Relaxed surfaces of Zn5Te4S (Imm2)

Miller indices refer to the conventional cell with roughly a = 4.3 Å, b = 21.3 Å, c = 6.0 Å. A slab's termination, or an adsorbate's site, needn't be the most stable one. Unless it was free, the lattice is the bulk crystal's, which may come from another functional.

A (010) slab (1 S, 4 Te and 5 Zn atoms), relaxed in r2SCAN+rVV10 with the first 2 atoms held:
10
Lattice="4.2041 0 0 0 5.9087 0 0 0 22.684" pbc="T T F"
Te 0 1.7 11.542
Zn 2.102 3.261 11.68
Te 0 1.586 6.939
Zn 2.102 2.804 7.743
Zn 0 0.359 9.245
Te 2.102 4.702 9.469
Zn 0 0.041 13.645
S 2.102 4.686 13.555
Zn 2.102 2.852 14.934
Te 0 1.616 15.757

A (100) slab (5 S, 20 Te and 25 Zn atoms), relaxed in r2SCAN+rVV10:
50
Lattice="5.9087 0 0 0 21.0588 0 0 0 22.6681" pbc="T T F"
Te 1.778 6.428 6.818
Te 1.778 14.631 6.818
Te 1.704 2.003 6.927
Te 1.704 19.056 6.927
S 1.728 10.529 7.306
Zn 0.633 4.254 7.572
Zn 0.628 8.583 7.634
Zn 0.628 12.475 7.634
Zn 0.633 16.805 7.572
Zn 0.347 0 7.834
Zn 3.115 1.906 9.136
Zn 3.074 6.305 9.103
Zn 3.074 14.753 9.103
Zn 3.115 19.153 9.136
Te 4.553 4.138 9.198
Te 4.542 8.484 9.244
Te 4.542 12.575 9.244
Te 4.553 16.921 9.198
S 4.523 0 9.342
Zn 2.871 10.529 9.318
Zn 5.806 0 11.334
Te 1.616 2.026 11.334
Zn 0.156 4.23 11.334
Te 1.648 6.386 11.334
Zn 0.215 8.608 11.334
S 1.598 10.529 11.334
Zn 0.215 12.451 11.334
Te 1.648 14.673 11.334
Zn 0.156 16.829 11.334
Te 1.616 19.032 11.334
S 4.523 0 13.326
Zn 2.871 10.529 13.35
Te 4.542 8.484 13.424
Te 4.542 12.575 13.424
Zn 3.115 1.906 13.532
Te 4.553 4.138 13.47
Te 4.553 16.921 13.47
Zn 3.115 19.153 13.532
Zn 3.074 6.305 13.565
Zn 3.074 14.753 13.565
Zn 0.347 0 14.835
Zn 0.628 8.583 15.034
Zn 0.628 12.475 15.034
Zn 0.633 4.254 15.096
Zn 0.633 16.805 15.096
S 1.728 10.529 15.362
Te 1.704 2.003 15.742
Te 1.704 19.056 15.742
Te 1.778 6.428 15.85
Te 1.778 14.631 15.85

A (010) slab (1 S, 4 Te and 5 Zn atoms), relaxed in r2SCAN+rVV10:
10
Lattice="4.2041 0 0 0 5.9087 0 0 0 22.7132" pbc="T T F"
Te 2.102 4.574 7.013
Zn 0 5.873 7.635
Te 0 1.838 9.37
Zn 2.102 3.437 9.4
Zn 0 0.113 11.357
S 2.102 4.773 11.357
Te 0 1.838 13.343
Zn 2.102 3.437 13.314
Zn 0 5.873 15.078
Te 2.102 4.574 15.701

A (152) slab (5 S, 20 Te and 25 Zn atoms), relaxed in r2SCAN+rVV10 with the first 10 atoms held:
50
Lattice="10.2766 0 0 3.4609 12.1402 0 0 0 22.9888" pbc="T T F"
Zn 6.853 9.738 11.323
Te 4.403 2.267 11.447
Zn 3.616 11.831 11.429
Te 11.275 11.984 11.438
Zn 7.009 2.341 11.549
Zn 3.59 4.743 11.534
Te 11.262 4.869 11.547
Te 7.836 7.302 11.538
S 4.429 9.635 11.502
Zn 10.453 7.387 11.666
Te 4.386 2.128 7.021
Te 11.229 4.638 7.011
Te 7.805 7.266 7.055
Te 4.342 9.6 7.158
S 11.101 11.932 7.406
Zn 6.794 1.844 7.832
Zn 3.392 4.392 7.772
Zn 10.236 6.865 7.78
Zn 6.811 9.49 7.898
Zn 13.311 11.704 7.851
Zn 3.613 0.955 9.236
Zn 10.504 3.631 9.328
Zn 7.078 6.088 9.287
Zn 10.193 10.883 9.272
Te 0.987 1.098 9.371
Te 7.882 3.575 9.387
Te 4.452 6.062 9.424
S 7.806 10.856 9.44
Te 11.29 8.503 9.454
Zn 3.662 8.602 9.492
S 11.35 8.505 13.518
Zn 3.495 8.561 13.49
Te 7.86 10.847 13.497
Te 0.951 1.108 13.562
Te 4.434 6.084 13.611
Zn 10.5 10.717 13.628
Zn 3.573 1.19 13.734
Te 7.809 3.604 13.698
Zn 10.434 3.624 13.742
Zn 7.058 6.129 13.798
Zn 10.197 7.117 14.962
Zn 6.797 9.15 15.099
Zn 6.674 1.93 15.295
Zn 3.265 4.524 15.282
Zn 3.328 11.666 15.25
S 7.994 7.281 15.56
Te 4.347 9.393 15.846
Te 11.103 4.904 15.94
Te 11.14 11.797 15.947
Te 4.237 2.266 16.026
